Relaxed structures from a DFT study of the aqueous cleavage of the Si-O bond of SiF3-OSi(OH)3 (a cluster model of SiO2) by water (helped by NH3); 3 further explicit waters

They can include metastable forms and fragments. Learned potentials proposed many of the starting structures.

The reactants' complex (3 F, 14 H, 1 N, 8 O and 2 Si atoms, singlet), relaxed in B3LYP-D4 in a continuum of water:
28
pbc="F F F"
O -0.534 -0.048 2.513
Si -0.015 -0.686 1.103
O -0.633 -0.033 -0.211
O -0.226 -2.3 1.268
O 1.655 -0.439 1.036
Si 2.882 -0.079 0.12
F 4.115 0.416 0.988
F 3.408 -1.313 -0.73
F 2.581 1.076 -0.929
O -0.21 2.606 -0.354
N -3.183 0.457 -0.602
O 0.738 -3.489 -0.992
O -0.661 2.664 2.354
O 0.173 -1.233 -2.447
H -0.595 0.943 2.539
H 0.065 3.1 2.825
H 0.104 -2.834 0.5
H 0.715 2.754 -0.603
H -0.327 1.614 -0.374
H -3.27 1.376 -1.048
H -2.134 0.227 -0.427
H -3.608 -0.249 -1.213
H 1.696 -3.616 -0.915
H 0.629 -2.721 -1.608
H -3.693 0.473 0.288
H -0.449 2.773 1.392
H -0.132 -0.712 -1.649
H 0.908 -0.727 -2.822

The products' complex (3 F, 14 H, 1 N, 8 O and 2 Si atoms, singlet), relaxed in B3LYP-D4 in a continuum of water:
28
pbc="F F F"
O -0.144 -4.17 0.434
Si -0.475 -2.58 0.245
O 0.845 -1.795 -0.357
O -1.727 -2.418 -0.788
O -0.788 -2.066 1.757
Si -1.23 1.401 -1.703
F -0.787 2.026 -3.148
F 0.111 0.338 -1.786
F -2.541 2.48 -1.631
O -0.56 2.05 -0.305
N 2.234 1.92 0.139
O -0.547 0.583 2.127
O -2.241 0.072 -1.672
O 2.667 -0.584 1.326
H 1.21 2.019 -0.032
H 0.661 -1.023 -0.937
H -1.936 -1.514 -1.137
H -1.029 2.827 0.037
H -3.185 0.285 -1.605
H 2.735 1.949 -0.755
H 2.424 1.003 0.619
H -0.72 -1.086 1.923
H -1.305 0.95 2.607
H 2.562 2.693 0.728
H -0.022 -4.712 -0.359
H -0.544 1.055 1.266
H 2.03 -1.104 0.782
H 2.301 -0.601 2.223

An intermediate (3 F, 14 H, 1 N, 8 O and 2 Si atoms, singlet), relaxed in B3LYP-D4 in a continuum of water:
28
pbc="F F F"
O -2.136 -0.234 1.346
Si -0.521 -0.473 1.584
O -0.058 -1.953 1.092
O -0.18 -0.326 3.169
O 0.134 0.725 0.712
Si 1.423 1.316 -0.122
F 2.237 2.578 0.529
F 0.424 2.425 -0.947
F 2.535 0.259 0.685
O -0.427 -0.379 -2.789
N -2.162 1.217 -1.194
O 2.513 -0.052 3.41
O -0.636 -2.725 -1.4
O 1.843 0.649 -1.599
H -2.765 -0.906 1.648
H -0.276 -2.241 0.163
H 0.783 -0.228 3.391
H -0.413 -0.372 -3.758
H 0.435 0.006 -2.498
H -1.696 0.574 -1.87
H -3.014 1.614 -1.602
H -2.383 0.704 -0.321
H 2.682 0.114 2.459
H 2.791 0.761 3.86
H -1.482 1.961 -0.978
H -1.553 -3.033 -1.465
H 2.497 -0.063 -1.537
H -0.595 -1.916 -1.968

An intermediate (3 F, 14 H, 1 N, 8 O and 2 Si atoms, singlet), relaxed in B3LYP-D4 in a continuum of water:
28
pbc="F F F"
O -0.57 -1.955 0.287
Si -1.402 -1.072 -0.728
O -0.616 -0.791 -2.174
O -2.847 -1.812 -1.049
O -1.718 0.456 -0.238
Si -1.669 1.794 0.671
F -3.045 2.481 0.014
F -0.777 3.058 0.153
F -2.372 1.748 2.141
O 2.018 1.156 0.07
N 2.076 -1.706 0.171
O -0.373 -1.017 2.704
O 1.048 1.368 -2.416
O -0.12 1.291 1.574
H 0.723 1.264 1.019
H -0.32 -1.562 -2.68
H -3.452 -1.361 -1.656
H 0.496 2.154 -2.546
H 1.716 1.321 -0.867
H 2.523 -2.117 0.996
H 2.48 -2.13 -0.67
H 1.01 -1.869 0.201
H -0.463 -1.483 1.809
H 0.446 -1.353 3.098
H 2.725 1.794 0.249
H 0.415 0.61 -2.387
H 2.243 -0.68 0.157
H -0.175 0.416 2.096

An intermediate (3 F, 14 H, 1 N, 8 O and 2 Si atoms, singlet), relaxed in B3LYP-D4 in a continuum of water:
28
pbc="F F F"
O -0.569 2.045 2.736
Si -0.825 0.89 1.597
O -1.004 -0.464 2.486
O -2.187 1.249 0.715
O 0.319 0.736 0.492
Si 0.955 1.503 -0.906
F 2.541 1.564 -0.356
F 1.333 2.221 -2.397
F 0.596 3.044 -0.283
O -0.638 -2.647 0.941
N 2.019 -1.766 0.372
O 1.109 -0.088 -1.628
O -1.075 -1.701 -1.538
O -0.951 1.557 -1.639
H -0.427 2.951 2.422
H -0.93 -1.32 1.993
H -2.997 1.548 1.154
H -1.011 -3.526 1.104
H -0.909 -2.384 0.019
H 2.402 -1.184 1.124
H 1.149 -2.23 0.704
H 2.711 -2.47 0.101
H 1.52 -0.073 -2.504
H 1.768 -1.152 -0.446
H -0.304 -1.078 -1.609
H -1.858 -1.132 -1.591
H -1.118 2.363 -2.153
H -1.618 1.544 -0.908

An intermediate (3 F, 14 H, 1 N, 8 O and 2 Si atoms, singlet), relaxed in B3LYP-D4 in a continuum of water:
28
pbc="F F F"
O 2.611 0.677 -1.891
Si 1.032 1.011 -1.651
O 0.707 2.594 -1.757
O 0.209 0.071 -2.709
O 0.546 0.511 -0.145
Si -0.988 1.228 0.928
F 0.062 1.15 2.253
F -2.311 1.725 1.841
F -1.825 1.263 -0.545
O -1.406 -0.478 1.134
N -1.406 -1.805 -1.26
O 2.064 -1.187 0.986
O -0.441 2.847 0.563
O 0.139 -2.117 2.602
H -2.362 -1.939 -1.604
H 0.24 2.906 -0.919
H 0.475 0.018 -3.64
H -2.301 -0.564 1.496
H 0.178 3.183 1.226
H -1.427 -1.323 -0.317
H -0.876 -1.215 -1.927
H 1.161 -0.162 0.344
H 2.764 -0.759 1.502
H -0.951 -2.72 -1.176
H 3.279 1.256 -1.493
H 1.465 -1.623 1.652
H -0.151 -3.021 2.407
H -0.485 -1.526 2.099
